Relaxed point defects in MgCd2Se2S (Cmc21)

Each is one defect in a periodic cell, named by the atoms that it adds and removes. Nearby atoms may have rearranged, and its site needn't be the most stable one. Unless it was free, the lattice is the bulk crystal's, which may come from another functional.

Cd in place of one S atom (Cd17Mg8S7Se16, charge -1, atomic moments summing to 0.5 μB), relaxed in r2SCAN:
48
Lattice="0 -7.3224 6.8714 0 -7.3224 -6.8714 12.7319 0 0" pbc="T T T"
Cd 0.034 -6.247 -5.505
S 6.371 -9.895 -4.389
Se 1.936 -9.459 -4.272
Se 10.821 -9.435 -4.265
Se 4.272 -5.989 -4.26
Se 8.471 -5.993 -4.271
Cd 4.34 -8.526 -3.582
Cd 8.406 -8.529 -3.582
Mg 6.372 -4.785 -3.457
Cd 11.062 -5.326 -3.294
Cd 1.665 -5.374 -3.228
Mg 0.039 -7.994 -3.125
Se 2.148 -12.192 -1.109
Se 10.58 -12.178 -1.109
S 6.365 -4.765 -0.992
S 6.361 -12.107 -0.931
Se 4.322 -8.598 -0.893
Se 8.397 -8.589 -0.896
Se 4.333 -1.243 -0.867
Se 8.395 -1.245 -0.861
S 0.001 -8.388 -0.701
Se 2.063 -4.853 -0.554
Se 10.677 -4.863 -0.596
Cd 2.078 -9.765 -0.055
Cd 10.644 -9.747 -0.062
Cd 4.362 -6.076 -0.103
Cd 8.378 -6.064 -0.108
Cd 2.021 -2.235 -0.058
Cd 4.294 -13.36 -0.032
Cd 8.434 -13.355 -0.045
Mg 6.363 -9.859 0.026
Mg 6.362 -2.547 0.028
Cd 10.701 -2.259 -0.048
Mg -0.001 -6.131 0.258
S 6.365 -9.846 2.474
Se 2.076 -10.032 2.576
Se 10.632 -10.002 2.569
Se 4.365 -6.131 2.558
Se 8.383 -6.107 2.553
S 12.73 -6.207 2.76
Cd 2.2 -4.718 3.099
Cd 10.546 -4.693 3.103
Mg 12.727 -8.705 3.164
Cd 4.234 -8.689 3.332
Cd 8.48 -8.659 3.339
Mg 6.367 -4.817 3.493
Mg 12.724 -6.237 5.477
S 12.722 -8.66 5.585

Cd in place of one Se atom (Cd17Mg8S8Se15, charge +4), relaxed in r2SCAN:
48
Lattice="0 -7.3224 6.8714 0 -7.3224 -6.8714 12.7319 0 0" pbc="T T T"
S 6.411 -9.859 -4.456
Se 2.051 -9.867 -4.422
Se 10.654 -9.685 -4.374
S 12.673 -6.253 -4.356
Se 8.417 -6.007 -4.429
Se 4.357 -6.126 -4.196
Cd 2.048 -4.984 -4.117
Cd 10.639 -4.842 -3.657
Cd 4.395 -8.686 -3.584
Cd 8.411 -8.504 -3.592
Mg 12.669 -8.501 -3.458
Mg 6.419 -4.732 -3.506
S 6.397 -12.117 -1.099
S 6.398 -4.717 -1.05
Se 10.65 -12.288 -1.018
S -0.001 -8.557 -1.021
Se 10.814 -4.841 -0.992
Se 8.392 -1.281 -1.013
Se 4.422 -1.2 -0.954
Se 4.242 -8.768 -0.929
Se 8.389 -8.502 -0.949
Se 2.085 -12.296 -0.375
Cd 8.507 -5.938 -0.277
Cd 8.403 -13.429 -0.203
Cd 10.573 -9.816 -0.249
Cd 4.979 -6.472 -0.156
Mg 6.431 -9.917 -0.079
Cd 10.593 -2.354 -0.111
Cd 2.083 -1.609 -0.105
Cd 4.575 -13.384 0.029
Mg 6.426 -2.519 0.005
Mg 12.536 -13.505 0.089
Cd 1.967 -9.625 0.112
Mg 11.918 -6.702 0.198
Cd 2.092 -4.903 1.223
S 6.368 -9.84 2.36
Se 10.72 -9.635 2.407
S 0.114 -6.109 2.399
Se 8.407 -6.081 2.38
Se 4.189 -6.005 2.429
Se 2.046 -9.711 2.744
Cd 8.426 -8.593 3.219
Cd 10.557 -4.847 3.24
Cd 4.377 -8.635 3.257
Mg 6.438 -4.76 3.341
Mg 12.694 -8.441 3.442
Cd 2.026 -4.98 4.027
S 12.63 -8.355 5.871

Cd in place of one Se atom (Cd17Mg8S8Se15, charge -2), relaxed in r2SCAN:
48
Lattice="0 -7.3224 6.8714 0 -7.3224 -6.8714 12.7319 0 0" pbc="T T T"
S 12.638 -6.192 -4.576
Se 4.327 -6.06 -4.525
Se 10.737 -9.671 -4.387
Se 8.416 -6.076 -4.336
Se 2.076 -9.654 -4.137
Cd 1.924 -4.811 -3.675
Cd 8.432 -8.622 -3.578
Cd 4.402 -8.498 -3.581
Cd 10.684 -4.913 -3.591
Mg 0.025 -8.329 -3.426
Mg 6.312 -4.869 -3.423
Cd 2.618 -4.641 -1.14
S 6.41 -12.191 -0.955
S 0.071 -8.141 -0.99
S 6.433 -4.864 -0.991
Se 2.105 -12.242 -0.879
Se 10.693 -12.084 -0.934
Se 4.527 -8.66 -0.932
Se 8.442 -8.633 -0.904
Se 10.695 -4.918 -0.933
Se 8.272 -1.25 -0.9
Se 4.007 -1.663 -0.779
Cd 2.135 -9.6 -0.385
Cd 4.342 -13.678 -0.296
Cd 10.815 -9.526 -0.151
Cd 8.453 -6.074 -0.174
Cd 10.571 -2.362 -0.22
Cd 8.5 -13.362 -0.121
Mg 12.711 -13.429 -0.122
Mg 6.43 -9.98 0.049
Mg 0.231 -5.808 0.02
Mg 6.242 -2.646 -0.04
Cd 4.231 -6.199 0.222
Cd 1.012 -2.929 0.233
Se 2.005 -9.573 2.256
S 6.401 -2.588 2.429
S 6.368 -9.923 2.493
Se 10.672 -9.685 2.508
S 0.045 -6.147 2.451
Se 8.47 -6.054 2.514
Se 4.43 -6.221 2.916
Cd 8.384 -8.586 3.311
Cd 2.133 -4.917 3.326
Cd 10.736 -4.887 3.273
Mg 0.022 -8.417 3.359
Cd 4.23 -8.821 3.477
Mg 6.442 -4.793 3.483
S 12.523 -8.288 5.772

Cd in place of one Se atom (Cd17Mg8S8Se15, charge +3, atomic moments summing to 0.5 μB), relaxed in r2SCAN:
48
Lattice="0 -7.3224 6.8714 0 -7.3224 -6.8714 12.7319 0 0" pbc="T T T"
S 6.392 -9.863 -4.439
Se 10.664 -9.701 -4.35
S 12.683 -6.248 -4.386
Se 8.41 -6.024 -4.398
Se 2.047 -9.85 -4.337
Se 4.355 -6.112 -4.235
Cd 2.053 -4.96 -4.146
Cd 4.367 -8.665 -3.574
Cd 8.408 -8.532 -3.583
Cd 10.647 -4.865 -3.646
Mg 12.689 -8.49 -3.451
Mg 6.407 -4.738 -3.486
S 6.378 -12.104 -1.052
Se 10.666 -12.289 -0.977
S 12.727 -8.531 -1.011
Se 10.729 -4.853 -0.977
S 6.391 -4.733 -1.03
Se 8.393 -1.267 -0.978
S 12.666 -1.095 -0.998
Se 4.261 -8.683 -0.914
Se 8.397 -8.546 -0.938
Se 4.387 -1.245 -0.929
Se 2.073 -12.278 -0.508
Cd 8.4 -13.405 -0.177
Cd 10.602 -9.797 -0.204
Cd 8.46 -6.005 -0.217
Cd 4.739 -6.299 -0.121
Cd 10.605 -2.355 -0.098
Cd 2.068 -1.918 -0.101
Mg 12.599 -13.539 0.045
Cd 4.496 -13.399 -0.024
Mg 6.405 -9.886 -0.049
Cd 1.997 -9.641 0.049
Mg 6.419 -2.526 0.011
Mg 12.135 -6.553 0.142
Cd 2.128 -4.882 0.886
S 6.367 -9.84 2.392
S 0.121 -6.114 2.428
Se 8.415 -6.066 2.439
Se 10.713 -9.659 2.452
Se 4.216 -5.999 2.523
Se 2.054 -9.694 2.691
Cd 8.426 -8.587 3.245
Cd 4.377 -8.604 3.28
Cd 10.62 -4.885 3.265
Mg 12.701 -8.425 3.433
Mg 6.422 -4.765 3.383
Cd 2.06 -4.941 3.844

Cd in place of one Se atom (Cd17Mg8S8Se15, charge -1, atomic moments summing to 0.5 μB), relaxed in r2SCAN:
48
Lattice="0 -7.3224 6.8714 0 -7.3224 -6.8714 12.7319 0 0" pbc="T T T"
S 12.725 -6.183 -4.489
Se 4.436 -6.118 -4.525
Se 10.753 -9.688 -4.372
Se 8.461 -6.08 -4.366
Se 2.048 -9.654 -4.094
Cd 2.137 -4.958 -3.736
Cd 4.405 -8.57 -3.589
Cd 8.439 -8.622 -3.594
Cd 10.713 -4.905 -3.605
Mg 6.393 -4.833 -3.468
Mg 0.006 -8.336 -3.356
Cd 2.554 -4.493 -1.097
S 6.339 -12.188 -1.015
S 6.518 -4.821 -1.031
Se 2.096 -12.256 -0.851
Se 10.703 -12.104 -0.894
Se 4.439 -8.654 -0.934
Se 8.419 -8.643 -0.923
S 0.06 -8.157 -0.92
Se 10.67 -4.886 -0.941
Se 8.242 -1.207 -0.923
Se 4.014 -1.634 -0.846
Cd 4.318 -13.68 -0.301
Cd 2.078 -9.634 -0.254
Cd 8.453 -13.319 -0.153
Cd 10.495 -2.334 -0.203
Mg 12.713 -13.46 -0.053
Cd 10.781 -9.546 -0.126
Cd 4.44 -6.129 -0.096
Cd 8.486 -6.113 -0.14
Mg 6.241 -2.599 -0.058
Mg 6.391 -9.97 0.003
Mg 0.107 -5.831 0.073
Cd 0.912 -2.939 0.377
S 6.368 -9.901 2.447
Se 2.023 -9.68 2.396
S 6.408 -2.589 2.403
Se 10.684 -9.683 2.528
S 0.04 -6.185 2.499
Se 8.465 -6.051 2.526
Se 4.361 -6.148 2.627
Cd 8.391 -8.59 3.292
Cd 10.732 -4.9 3.321
Cd 4.285 -8.698 3.411
Mg 0.023 -8.451 3.43
Cd 2.104 -4.918 3.362
Mg 6.388 -4.814 3.417
S 12.524 -8.328 5.851

One interstitial Cd atom (Cd33Mg16S16Se32, charge +2), relaxed in r2SCAN:
97
Lattice="0 -14.6448 0 -12.7319 -7.3224 0 0 -7.3224 -13.7428" pbc="T T T"
Mg -6.365 -24.582 -13.73
Mg -6.365 -17.24 -13.732
S -12.703 -20.885 -11.33
S -6.365 -17.234 -11.272
S -6.364 -9.904 -11.292
S -0.026 -6.241 -11.331
Se -10.707 -24.377 -11.22
Se -8.426 -20.75 -11.231
Se -4.305 -20.749 -11.231
Se -10.663 -17.062 -11.191
Se -2.066 -17.063 -11.192
Se -8.41 -13.401 -11.188
Se -4.32 -13.401 -11.189
Se -2.023 -9.733 -11.219
Cd -8.419 -23.282 -10.459
Cd -10.719 -12.277 -10.54
Cd -2.011 -12.278 -10.539
Cd -4.31 -8.637 -10.459
Cd -10.682 -19.608 -10.446
Cd -2.048 -19.609 -10.446
Mg -6.365 -19.514 -10.376
Cd -8.391 -15.939 -10.449
Cd -4.337 -15.94 -10.449
Mg -12.715 -15.787 -10.323
Mg -0.014 -15.787 -10.324
Mg -6.365 -12.13 -10.313
S -6.364 -19.645 -7.931
S -12.682 -15.769 -7.87
S -0.047 -15.769 -7.87
Se -10.841 -12.204 -7.856
Se -1.889 -12.205 -7.855
Se -8.418 -23.319 -7.794
Se -10.652 -19.577 -7.782
Se -2.077 -19.578 -7.782
S -6.365 -12.163 -7.83
Se -4.31 -8.674 -7.794
Se -8.314 -15.897 -7.701
Se -4.412 -15.896 -7.702
Cd -8.613 -13.23 -7.165
Cd -4.118 -13.23 -7.163
Cd -10.726 -24.331 -7.014
Cd -8.448 -20.804 -6.999
Cd -4.28 -20.805 -7
Mg -6.362 -17.488 -6.985
Cd -10.657 -17.048 -6.993
Cd -2.071 -17.048 -6.993
Cd -2.003 -9.687 -7.014
Mg -12.672 -20.87 -6.877
Mg -6.365 -9.886 -6.864
Mg -0.058 -6.226 -6.877
Cd -6.368 -14.763 -5.76
S -6.363 -17.146 -4.486
S -12.728 -20.9 -4.435
Se -8.372 -13.448 -4.395
Se -4.36 -13.447 -4.395
S -6.365 -9.882 -4.423
Se -10.648 -9.738 -4.359
Se -2.081 -9.739 -4.359
S -0.001 -6.256 -4.436
Se -8.403 -20.71 -4.344
Se -10.739 -17.1 -4.343
Se -1.989 -17.101 -4.343
Se -4.327 -6.064 -4.344
Cd -10.768 -12.24 -3.563
Cd -1.963 -12.241 -3.564
Cd -10.688 -19.635 -3.542
Cd -8.541 -16.015 -3.453
Cd -4.187 -16.014 -3.453
Cd -8.389 -8.595 -3.542
Cd -4.34 -8.594 -3.542
Cd -2.042 -4.991 -3.542
Mg -12.694 -23.134 -3.434
Mg -6.365 -19.462 -3.439
Mg -6.366 -12.08 -3.403
Mg -0.035 -8.49 -3.434
S -6.366 -12.153 -0.985
S -12.714 -8.507 -0.999
S -0.017 -8.507 -0.999
S -6.366 -4.829 -1.002
Se -10.691 -19.633 -0.894
Se -8.412 -15.976 -0.856
Se -4.317 -15.975 -0.857
Se -10.673 -12.302 -0.933
Se -2.059 -12.303 -0.933
Se -8.397 -8.638 -0.888
Se -4.333 -8.637 -0.889
Se -2.04 -4.988 -0.894
Cd -10.718 -17.097 -0.126
Cd -8.411 -13.422 -0.132
Cd -4.321 -13.422 -0.132
Cd -10.669 -9.761 -0.117
Cd -2.062 -9.762 -0.119
Cd -8.409 -6.101 -0.123
Cd -4.323 -6.101 -0.122
Cd -2.012 -2.452 -0.126
Mg -12.718 -13.587 -0.031
Mg -0.013 -13.586 -0.032

One interstitial Mg atom (Cd32Mg17S16Se32, charge +2), relaxed in r2SCAN:
97
Lattice="0 -14.6448 0 -12.7319 -7.3224 0 0 -7.3224 -13.7428" pbc="T T T"
Mg -6.365 -24.538 -13.709
Mg -6.366 -17.187 -13.703
S -12.704 -20.85 -11.317
S -6.366 -9.879 -11.267
S -0.028 -6.205 -11.316
Se -10.711 -24.344 -11.205
Se -8.428 -20.717 -11.217
Se -4.305 -20.716 -11.217
S -6.366 -17.195 -11.239
Se -10.654 -17.024 -11.171
Se -2.078 -17.025 -11.17
Se -8.407 -13.369 -11.169
Se -4.325 -13.368 -11.169
Se -2.022 -9.7 -11.205
Cd -10.718 -12.245 -10.528
Cd -2.013 -12.245 -10.527
Cd -8.421 -23.252 -10.439
Cd -10.684 -19.571 -10.425
Cd -2.047 -19.572 -10.425
Mg -6.366 -19.482 -10.36
Cd -8.389 -15.898 -10.401
Cd -4.343 -15.898 -10.402
Cd -4.311 -8.607 -10.438
Mg -12.713 -15.755 -10.311
Mg -0.019 -15.755 -10.311
Mg -6.366 -12.103 -10.278
S -6.366 -19.644 -7.915
S -12.676 -15.755 -7.855
S -0.057 -15.754 -7.855
Se -8.421 -23.314 -7.773
Se -10.648 -19.557 -7.76
Se -2.084 -19.558 -7.76
Se -10.849 -12.186 -7.844
S -6.366 -12.173 -7.792
Se -1.882 -12.186 -7.844
Se -4.311 -8.668 -7.773
Se -8.287 -15.86 -7.65
Se -4.445 -15.858 -7.65
Cd -8.627 -13.212 -7.156
Cd -4.105 -13.21 -7.156
Cd -10.736 -24.317 -6.995
Cd -8.452 -20.799 -6.974
Cd -4.281 -20.799 -6.974
Mg -6.366 -17.485 -6.99
Cd -10.641 -17.023 -6.98
Cd -2.093 -17.023 -6.981
Cd -1.997 -9.673 -6.995
Mg -12.67 -20.855 -6.863
Mg -0.062 -6.211 -6.864
Mg -6.366 -9.884 -6.846
Mg -6.365 -14.794 -5.694
S -6.365 -17.058 -4.506
S -12.718 -13.566 -4.423
S -0.012 -13.566 -4.423
Se -8.327 -13.46 -4.426
Se -4.404 -13.459 -4.426
S -6.365 -9.858 -4.406
Se -8.399 -20.674 -4.322
Se -10.75 -17.09 -4.33
Se -1.981 -17.091 -4.331
Se -10.636 -9.727 -4.343
Se -2.094 -9.727 -4.343
Se -4.331 -6.028 -4.322
Cd -10.723 -12.245 -3.574
Cd -2.007 -12.245 -3.573
Cd -10.704 -19.626 -3.527
Cd -8.386 -8.563 -3.523
Cd -4.344 -8.563 -3.523
Cd -2.026 -4.981 -3.526
Mg -12.686 -23.123 -3.422
Mg -6.365 -19.394 -3.441
Cd -8.562 -15.995 -3.44
Cd -4.168 -15.993 -3.44
Mg -6.366 -12.061 -3.399
Mg -0.044 -8.478 -3.421
S -6.366 -12.1 -0.978
S -12.707 -8.465 -0.987
S -0.024 -8.465 -0.986
S -6.366 -4.777 -0.999
Se -10.69 -19.593 -0.878
Se -10.671 -12.257 -0.935
Se -2.06 -12.258 -0.934
Se -8.395 -8.589 -0.87
Se -4.336 -8.588 -0.87
Se -2.041 -4.949 -0.878
Se -8.417 -15.936 -0.846
Se -4.314 -15.935 -0.846
Cd -10.724 -17.053 -0.114
Cd -8.411 -13.374 -0.123
Cd -4.321 -13.373 -0.123
Cd -10.662 -9.719 -0.101
Cd -2.069 -9.719 -0.101
Cd -8.404 -6.053 -0.107
Cd -4.328 -6.052 -0.107
Cd -2.007 -2.409 -0.114
Mg -12.713 -13.544 -0.02
Mg -0.018 -13.544 -0.02

Se in place of one Mg atom (Cd32Mg15S16Se33, charge +2), relaxed in r2SCAN:
96
Lattice="0 -14.6448 0 -12.7319 -7.3224 0 0 -7.3224 -13.7428" pbc="T T T"
Mg -6.383 -24.523 -13.733
Mg -6.349 -17.201 -13.734
Mg 0 -13.466 -13.73
S -6.368 -17.16 -11.297
S 0 -13.489 -11.29
S -6.364 -9.838 -11.297
Se -10.675 -24.317 -11.186
Se -8.409 -20.667 -11.24
Se -4.321 -20.688 -11.195
Se -10.691 -17.002 -11.207
Se -2.057 -16.995 -11.186
Se -8.412 -13.366 -11.195
Se -4.324 -13.344 -11.24
Se -2.042 -9.68 -11.207
S -0.001 -6.09 -11.189
Cd -8.381 -23.184 -10.42
Cd -10.677 -19.556 -10.431
Cd -2.113 -19.504 -10.367
Cd -8.404 -15.912 -10.396
Cd -4.351 -15.861 -10.42
Cd -10.62 -12.182 -10.368
Cd -2.055 -12.234 -10.43
Cd -4.327 -8.589 -10.396
Mg -6.379 -19.4 -10.32
Mg 0 -15.726 -10.307
Mg -6.354 -12.077 -10.32
Mg -0.001 -8.426 -10.314
S -6.365 -19.414 -7.876
S -0.001 -15.765 -7.873
S -6.368 -12.091 -7.876
S -0.001 -8.421 -7.876
Se -8.403 -23.221 -7.767
Se -10.676 -19.549 -7.773
Se -8.405 -15.897 -7.751
Se -4.33 -15.898 -7.767
Se -2.056 -12.228 -7.772
Se -4.328 -8.573 -7.751
Se -2.051 -19.563 -7.736
Se -10.682 -12.24 -7.736
Cd -10.681 -24.336 -7.008
Cd -8.398 -20.684 -7.019
Cd -4.339 -20.679 -6.989
Cd -10.691 -17.006 -7.016
Cd -2.053 -17.014 -7.008
Mg 0 -13.513 -6.963
Cd -8.395 -13.357 -6.99
Cd -4.336 -13.36 -7.017
Cd -2.042 -9.684 -7.016
Mg -6.365 -17.184 -6.884
Mg -6.367 -9.862 -6.884
Mg -0.001 -6.194 -6.884
S -12.73 -20.843 -4.494
S -6.367 -17.178 -4.436
S -6.366 -9.856 -4.436
S 0 -6.188 -4.439
Se -8.394 -20.687 -4.338
Se -10.693 -16.989 -4.34
Se -2.045 -17.034 -4.347
Se -8.396 -13.352 -4.33
Se -4.338 -13.364 -4.337
Se -10.688 -9.711 -4.347
Se -2.04 -9.667 -4.339
Se -4.335 -6.03 -4.329
Cd -10.683 -19.546 -3.805
Cd -2.047 -12.224 -3.807
Cd -8.392 -15.889 -3.599
Cd -4.316 -15.913 -3.623
Mg 0 -15.757 -3.553
Cd -10.686 -12.253 -3.599
Cd -8.416 -8.591 -3.623
Cd -4.34 -8.566 -3.599
Cd -2.045 -4.93 -3.598
Mg -6.366 -19.4 -3.434
Mg -6.366 -12.077 -3.434
Mg 0 -8.409 -3.446
S -0.001 -1.113 -1.058
Se -10.772 -19.579 -0.977
Se -4.347 -15.935 -0.951
Se -1.955 -12.26 -0.977
S -6.326 -12.117 -0.986
Se -8.384 -8.613 -0.951
S 0 -8.396 -0.995
S -6.408 -4.794 -0.986
Se -8.418 -15.943 -0.93
Se -10.69 -12.238 -0.932
Se -4.313 -8.621 -0.93
Se -2.042 -4.918 -0.932
Cd -8.414 -13.385 -0.159
Cd -4.32 -6.063 -0.159
Cd -10.706 -16.907 -0.061
Cd -4.375 -13.467 -0.073
Se 0 -13.487 -0.098
Cd -10.596 -9.744 -0.091
Cd -2.026 -9.584 -0.061
Cd -8.359 -6.144 -0.073
Cd -2.137 -2.423 -0.092

Se in place of one Cd atom (Cd31Mg16S16Se33, charge +2), loosely relaxed in r2SCAN:
96
Lattice="0 -14.6448 0 -12.7319 -7.3224 0 0 -7.3224 -13.7428" pbc="T T T"
Mg -12.715 -20.841 -13.726
Mg -6.335 -17.183 -13.738
S -12.696 -20.879 -11.272
S -6.347 -17.157 -11.28
S -6.314 -9.844 -11.291
Se -8.409 -20.677 -11.199
Se -4.316 -20.691 -11.21
Se -10.68 -17.024 -11.204
Se -2.019 -17.016 -11.213
S -12.713 -13.484 -11.232
Se -4.339 -13.365 -11.21
Se -8.437 -13.318 -11.164
Se -2.011 -9.712 -11.212
Se -10.594 -24.436 -11.145
Cd -8.228 -23.152 -10.354
Cd -10.685 -19.56 -10.399
Cd -2.125 -19.508 -10.378
Cd -8.412 -16.001 -10.383
Cd -4.293 -15.895 -10.41
Cd -2.028 -12.259 -10.426
Se -10.644 -12.227 -10.399
Cd -4.26 -8.576 -10.409
Mg -6.347 -19.406 -10.29
Mg -12.716 -15.812 -10.263
Mg -0.029 -15.765 -10.258
Mg -6.28 -12.029 -10.253
Se -10.609 -12.201 -7.871
S -12.724 -23.074 -7.835
S -6.338 -19.414 -7.847
Se -8.394 -15.922 -7.752
Se -4.306 -15.898 -7.761
S -12.698 -15.77 -7.839
Se -2.014 -12.238 -7.777
S -6.321 -12.075 -7.833
Se -4.286 -8.577 -7.758
Se -8.354 -23.214 -7.731
Se -10.663 -19.574 -7.748
Se -2.023 -19.55 -7.746
Cd -10.652 -24.205 -6.956
Cd -8.377 -20.655 -6.955
Cd -4.306 -20.691 -6.967
Cd -10.671 -17.052 -6.95
Cd -2.047 -17.011 -6.953
Cd -8.261 -13.429 -6.962
Cd -4.266 -13.367 -6.972
Cd -2.026 -9.714 -6.965
Mg -0.037 -6.227 -6.891
Mg -12.719 -20.821 -6.848
Mg -6.327 -17.185 -6.846
Mg -6.306 -9.843 -6.829
S -12.69 -13.502 -4.459
S -12.712 -20.835 -4.404
S -6.346 -17.167 -4.403
S -6.341 -9.846 -4.396
Se -8.388 -20.685 -4.298
Se -10.669 -17.021 -4.298
Se -2.018 -17.022 -4.311
Se -8.407 -13.358 -4.339
Se -4.302 -13.357 -4.324
Se -10.66 -9.718 -4.335
Se -2.011 -9.699 -4.315
Se -4.299 -6.037 -4.318
Cd -10.673 -19.566 -3.563
Cd -4.296 -15.897 -3.556
Cd -4.288 -8.578 -3.555
Cd -2.017 -4.921 -3.566
Cd -8.389 -15.909 -3.549
Cd -10.676 -12.247 -3.518
Cd -2.026 -12.24 -3.547
Cd -8.379 -8.579 -3.546
Mg -12.713 -23.072 -3.429
Mg -6.337 -19.408 -3.422
Mg -12.71 -15.737 -3.429
Mg -6.34 -12.088 -3.436
S -12.701 -15.76 -0.962
S -6.35 -12.094 -0.985
S -12.711 -8.435 -0.974
S -6.348 -4.774 -0.96
Se -10.689 -19.578 -0.876
Se -8.384 -15.903 -0.872
Se -4.301 -15.906 -0.896
Se -10.672 -12.249 -0.874
Se -2.022 -12.249 -0.876
Se -8.389 -8.584 -0.869
Se -4.307 -8.586 -0.893
Se -2.01 -4.933 -0.898
Cd -10.655 -17.041 -0.211
Cd -8.404 -6.041 -0.225
Cd -8.383 -13.356 -0.126
Cd -4.308 -13.369 -0.136
Cd -10.673 -9.707 -0.13
Cd -2.038 -9.704 -0.143
Cd -4.285 -6.052 -0.139
Cd -2.033 -2.393 -0.138
Mg -12.729 -20.847 -0.02
Mg -6.328 -17.172 -0.004

One Mg vacancy (Cd32Mg15S16Se32, charge -2), relaxed in r2SCAN:
95
Lattice="0 -14.6448 0 -12.7319 -7.3224 0 0 -7.3224 -13.7428" pbc="T T T"
S -12.73 -20.848 -11.3
S -6.372 -17.183 -11.293
S -12.73 -13.536 -11.328
S -6.356 -9.861 -11.294
Se -10.684 -24.368 -11.211
Se -8.401 -20.694 -11.201
Se -4.319 -20.678 -11.211
Se -10.7 -17.029 -11.223
Se -2.045 -17.048 -11.212
Se -8.412 -13.357 -11.211
Se -4.328 -13.371 -11.201
Se -2.028 -9.706 -11.224
Cd -8.423 -23.247 -10.454
Cd -10.685 -19.553 -10.459
Cd -1.96 -19.63 -10.472
Cd -8.435 -15.895 -10.466
Cd -4.304 -15.924 -10.455
Cd -10.769 -12.304 -10.473
Cd -2.044 -12.23 -10.459
Cd -4.294 -8.572 -10.466
Mg -6.35 -19.427 -10.314
Mg 0.001 -15.778 -10.334
Mg -12.73 -15.691 -10.321
Mg -6.379 -12.105 -10.314
S -6.365 -19.429 -7.854
S 0.001 -15.763 -7.873
S -6.364 -12.106 -7.854
Se -8.398 -23.238 -7.779
Se -10.689 -19.58 -7.787
Se -2.048 -19.576 -7.764
Se -8.406 -15.92 -7.779
Se -4.33 -15.915 -7.779
Se -10.681 -12.253 -7.764
Se -2.04 -12.258 -7.788
Se -4.323 -8.597 -7.78
S 0.001 -8.453 -7.845
Cd -10.682 -24.363 -7.002
Cd -8.418 -20.7 -6.986
Cd -4.311 -20.701 -6.989
Cd -10.686 -17.042 -6.985
Cd -2.047 -17.041 -7.002
Cd -8.418 -13.379 -6.99
Cd -4.312 -13.377 -6.987
Cd -2.043 -9.72 -6.985
Mg -6.367 -17.188 -6.868
Mg -12.73 -13.524 -6.875
Mg 0.001 -13.525 -6.869
Mg -6.362 -9.866 -6.868
S -12.73 -20.841 -4.44
S -6.362 -17.188 -4.417
S -12.73 -13.529 -4.415
S -6.366 -9.866 -4.416
Se -8.42 -20.697 -4.333
Se -10.689 -17.053 -4.33
Se -2.043 -17.035 -4.345
Se -8.404 -13.382 -4.323
Se -4.309 -13.374 -4.334
Se -10.685 -9.712 -4.345
Se -2.04 -9.732 -4.33
Se -4.325 -6.059 -4.322
Cd -8.421 -15.929 -3.535
Cd -4.311 -15.91 -3.523
Cd -10.686 -12.246 -3.539
Cd -8.417 -8.588 -3.523
Cd -4.307 -8.606 -3.535
Cd -2.042 -4.923 -3.539
Mg -12.729 -23.071 -3.397
Cd -10.704 -19.593 -3.416
Mg -6.377 -19.434 -3.426
Cd -2.024 -12.272 -3.416
Mg -6.352 -12.111 -3.426
Mg 0.001 -8.453 -3.419
S -6.354 -12.116 -0.982
S 0.001 -8.466 -0.976
S -12.728 -8.377 -1.015
S -6.374 -4.794 -0.981
Se -8.415 -15.926 -0.88
Se -4.319 -15.912 -0.875
Se -10.682 -12.25 -0.882
Se -8.408 -8.589 -0.874
Se -4.311 -8.604 -0.879
Se -2.045 -4.926 -0.882
Se -10.86 -19.69 -0.818
Se -1.867 -12.371 -0.818
Cd -10.693 -17.175 -0.169
Cd -4.201 -13.316 -0.168
Cd -2.034 -9.855 -0.169
Cd -10.779 -9.64 -0.18
Cd -8.528 -5.994 -0.168
Cd -1.947 -2.314 -0.182
Cd -8.405 -13.381 -0.132
Cd -4.323 -6.058 -0.133
Mg -6.357 -17.193 -0.011
Mg -6.37 -9.87 -0.011
Mg 0.001 -6.223 -0.017
